Relaxed structures: BaMnS2O8

One point defect at a time was put into BaMnS2O8: O vacancy (4-fold site); Mn-on-S antisite; Mn interstitial. The perfect cell has 36 atoms. Its lattice was held, and the atoms relaxed.

BaMnS2O8 (P321), spin-polarized, relaxed in r2SCAN:
{"group": "P321", "cell": {"a": 5.11, "c": 7.629}, "sites": [["Ba", "1a", 0, 0, 0], ["Mn", "1b", 0, 0, 0.5], ["O", "2d", "1/3", "2/3", 0.9419], ["O", "6g", 0.1144, 0.3587, 0.6864], ["S", "2d", "1/3", "2/3", 0.7475]]}

BaMnS2O8 (P321), spin-polarized, relaxed in PBEsol:
{"group": "P321", "cell": {"a": 5.115, "c": 7.547}, "sites": [["Ba", "1a", 0, 0, 0], ["Mn", "1b", 0, 0, 0.5], ["O", "2d", "1/3", "2/3", 0.0532], ["O", "6g", 0.119, 0.7636, 0.3127], ["S", "2d", "1/3", "2/3", 0.2505]]}

BaMnS2O8 (P321), spin-polarized, relaxed in r2SCAN+rVV10:
{"group": "P321", "cell": {"a": 5.0, "c": 7.647}, "sites": [["Ba", "1a", 0, 0, 0], ["Mn", "1b", 0, 0, 0.5], ["O", "2d", "1/3", "2/3", 0.0593], ["O", "6g", 0.0904, 0.7311, 0.314], ["S", "2d", "1/3", "2/3", 0.2535]]}

A neutral O vacancy (4-fold site) in BaMnS2O8 (P321), 36-atom cell, spin-polarized, relaxed in r2SCAN:
{"group": "R3", "cell": {"a": 8.851, "c": 22.887}, "sites": [["Ba", "9b", 0.0111, 0.6776, 0.6676], ["Mn", "9b", 0.0029, 0.678, 0.4993], ["O", "3a", 0, 0, 0.0199], ["O", "3a", 0, 0, 0.6873], ["O", "9b", 0.0128, 0.3436, 0.9812], ["O", "9b", 0.04, 0.5098, 0.5617], ["O", "9b", 0.0401, 0.8655, 0.1049], ["O", "9b", 0.0419, 0.5047, 0.2313], ["O", "9b", 0.0425, 0.8658, 0.4349], ["O", "9b", 0.0459, 0.5121, 0.8952], ["O", "9b", 0.0465, 0.87, 0.7725], ["S", "3a", 0, 0, 0.085], ["S", "3a", 0, 0, 0.4101], ["S", "3a", 0, 0, 0.7524], ["S", "9b", 0.0067, 0.3383, 0.9162]]}

A neutral O vacancy (4-fold site) in BaMnS2O8 (P321), 36-atom cell, spin-polarized, relaxed in PBEsol:
{"group": "R3", "cell": {"a": 8.859, "c": 22.64}, "sites": [["Ba", "9b", 0.0006, 0.6543, 0.6658], ["Mn", "9b", 0.0123, 0.6696, 0.1675], ["O", "3a", 0, 0, 0.3143], ["O", "3a", 0, 0, 0.9817], ["O", "9b", 0.0028, 0.323, 0.6839], ["O", "9b", 0.1707, 0.3715, 0.1018], ["O", "9b", 0.1741, 0.1384, 0.8954], ["O", "9b", 0.1761, 0.1384, 0.5655], ["O", "9b", 0.1762, 0.3694, 0.7715], ["O", "9b", 0.1763, 0.1335, 0.2278], ["O", "9b", 0.1787, 0.3757, 0.4377], ["S", "3a", 0, 0, 0.2482], ["S", "3a", 0, 0, 0.5908], ["S", "3a", 0, 0, 0.9156], ["S", "9b", 0.0018, 0.3281, 0.75]]}

A neutral O vacancy (4-fold site) in BaMnS2O8 (P321), 36-atom cell, spin-polarized, relaxed in r2SCAN+rVV10:
{"group": "R3", "cell": {"a": 8.66, "c": 22.941}, "sites": [["Ba", "9b", 0.0098, 0.6763, 0.6657], ["Mn", "9b", 0.0113, 0.6698, 0.8341], ["O", "3a", 0, 0, 0.6466], ["O", "3a", 0, 0, 0.9789], ["O", "9b", 0.0019, 0.3222, 0.3525], ["O", "9b", 0.1793, 0.3918, 0.7687], ["O", "9b", 0.183, 0.1259, 0.5619], ["O", "9b", 0.184, 0.1219, 0.894], ["O", "9b", 0.1843, 0.3897, 0.4382], ["O", "9b", 0.1846, 0.1255, 0.2315], ["O", "9b", 0.1869, 0.3956, 0.1051], ["S", "3a", 0, 0, 0.2562], ["S", "3a", 0, 0, 0.5815], ["S", "3a", 0, 0, 0.9139], ["S", "9b", 0.0015, 0.3281, 0.4175]]}

A neutral Mn-on-S antisite in BaMnS2O8 (P321), 36-atom cell, spin-polarized, relaxed in r2SCAN:
{"group": "R3", "cell": {"a": 8.851, "c": 22.887}, "sites": [["Ba", "9b", 0.0019, 0.6732, 0.3347], ["Mn", "3a", 0, 0, 0.422], ["Mn", "9b", 0.0011, 0.671, 0.8325], ["O", "3a", 0, 0, 0.0217], ["O", "3a", 0, 0, 0.3494], ["O", "3a", 0, 0, 0.6902], ["O", "9b", 0.0019, 0.3343, 0.9774], ["O", "9b", 0.0507, 0.8728, 0.1068], ["O", "9b", 0.0571, 0.8525, 0.4417], ["O", "9b", 0.0715, 0.8895, 0.7755], ["O", "9b", 0.1762, 0.3823, 0.2254], ["O", "9b", 0.1781, 0.3815, 0.8921], ["O", "9b", 0.1792, 0.3845, 0.5598], ["S", "3a", 0, 0, 0.0864], ["S", "3a", 0, 0, 0.7551], ["S", "9b", 0.0003, 0.3326, 0.9126]]}

A neutral Mn-on-S antisite in BaMnS2O8 (P321), 36-atom cell, spin-polarized, relaxed in PBEsol:
{"group": "R3", "cell": {"a": 8.859, "c": 22.64}, "sites": [["Ba", "9b", 0.0086, 0.6682, 0.3319], ["Mn", "3a", 0, 0, 0.578], ["Mn", "9b", 0.0048, 0.6677, 0.8344], ["O", "3a", 0, 0, 0.3119], ["O", "3a", 0, 0, 0.6516], ["O", "3a", 0, 0, 0.9803], ["O", "9b", 0.0013, 0.3314, 0.6876], ["O", "9b", 0.0443, 0.5113, 0.4411], ["O", "9b", 0.0447, 0.5094, 0.1075], ["O", "9b", 0.0469, 0.5121, 0.7729], ["O", "9b", 0.1776, 0.1309, 0.8938], ["O", "9b", 0.1811, 0.7178, 0.2249], ["O", "9b", 0.1825, 0.1135, 0.2252], ["S", "3a", 0, 0, 0.246], ["S", "3a", 0, 0, 0.9146], ["S", "9b", 0.0009, 0.3337, 0.7533]]}

A neutral Mn-on-S antisite in BaMnS2O8 (P321), 36-atom cell, spin-polarized, relaxed in r2SCAN+rVV10:
{"group": "R3", "cell": {"a": 8.66, "c": 22.941}, "sites": [["Ba", "9b", 0.0067, 0.6687, 0.9986], ["Mn", "3a", 0, 0, 0.2441], ["Mn", "9b", 0.0046, 0.6678, 0.5009], ["O", "3a", 0, 0, 0.3168], ["O", "3a", 0, 0, 0.6443], ["O", "3a", 0, 0, 0.9757], ["O", "9b", 0.0005, 0.3348, 0.0233], ["O", "9b", 0.0616, 0.5179, 0.1085], ["O", "9b", 0.0631, 0.5164, 0.775], ["O", "9b", 0.065, 0.5199, 0.4405], ["O", "9b", 0.1844, 0.1204, 0.5594], ["O", "9b", 0.1871, 0.104, 0.8906], ["O", "9b", 0.1908, 0.7359, 0.8913], ["S", "3a", 0, 0, 0.5796], ["S", "3a", 0, 0, 0.9108], ["S", "9b", 0.0001, 0.3324, 0.7547]]}

A neutral Mn interstitial in BaMnS2O8 (P321), 36-atom cell, spin-polarized, relaxed in r2SCAN:
{"group": "R3", "cell": {"a": 8.851, "c": 22.887}, "sites": [["Ba", "9b", 0.007, 0.34, 0.3328], ["Mn", "3a", 0, 0, 0.127], ["Mn", "9b", 0.0194, 0.3419, 0.8351], ["O", "3a", 0, 0, 0.3223], ["O", "3a", 0, 0, 0.6468], ["O", "3a", 0, 0, 0.9846], ["O", "9b", 0.0003, 0.6699, 0.353], ["O", "9b", 0.0342, 0.1731, 0.5616], ["O", "9b", 0.0507, 0.1779, 0.8993], ["O", "9b", 0.0528, 0.5397, 0.1057], ["O", "9b", 0.0598, 0.1796, 0.2367], ["O", "9b", 0.0639, 0.5569, 0.7739], ["O", "9b", 0.068, 0.5459, 0.4354], ["S", "3a", 0, 0, 0.2578], ["S", "3a", 0, 0, 0.5814], ["S", "3a", 0, 0, 0.9194], ["S", "9b", 0.0099, 0.6696, 0.4175]]}

A neutral Mn interstitial in BaMnS2O8 (P321), 36-atom cell, spin-polarized, relaxed in PBEsol:
{"group": "R3", "cell": {"a": 8.859, "c": 22.64}, "sites": [["Ba", "9b", 0.001, 0.3259, 0.334], ["Mn", "3a", 0, 0, 0.8757], ["Mn", "9b", 0.009, 0.3535, 0.4985], ["O", "3a", 0, 0, 0.0134], ["O", "3a", 0, 0, 0.3518], ["O", "3a", 0, 0, 0.677], ["O", "9b", 0.0004, 0.6688, 0.6482], ["O", "9b", 0.1722, 0.0291, 0.4382], ["O", "9b", 0.1759, 0.7764, 0.559], ["O", "9b", 0.1774, 0.0456, 0.1001], ["O", "9b", 0.1788, 0.7938, 0.2274], ["O", "9b", 0.1793, 0.0543, 0.7639], ["O", "9b", 0.1904, 0.7906, 0.8978], ["S", "3a", 0, 0, 0.0796], ["S", "3a", 0, 0, 0.4182], ["S", "3a", 0, 0, 0.7425], ["S", "9b", 0.0013, 0.6758, 0.2494]]}

A neutral Mn interstitial in BaMnS2O8 (P321), 36-atom cell, spin-polarized, relaxed in r2SCAN+rVV10:
{"group": "R3", "cell": {"a": 8.66, "c": 22.941}, "sites": [["Ba", "9b", 0.0059, 0.3377, 0.3364], ["Mn", "3a", 0, 0, 0.2058], ["Mn", "9b", 0.0056, 0.351, 0.8339], ["O", "3a", 0, 0, 0.0145], ["O", "3a", 0, 0, 0.3521], ["O", "3a", 0, 0, 0.6892], ["O", "9b", 0.0038, 0.6674, 0.6496], ["O", "9b", 0.1755, 0.778, 0.8955], ["O", "9b", 0.182, 0.0519, 0.7742], ["O", "9b", 0.1851, 0.0672, 0.4371], ["O", "9b", 0.1857, 0.0726, 0.0999], ["O", "9b", 0.1897, 0.7939, 0.5647], ["O", "9b", 0.1913, 0.7807, 0.2334], ["S", "3a", 0, 0, 0.0789], ["S", "3a", 0, 0, 0.4172], ["S", "3a", 0, 0, 0.7545], ["S", "9b", 0.0053, 0.6598, 0.2519]]}
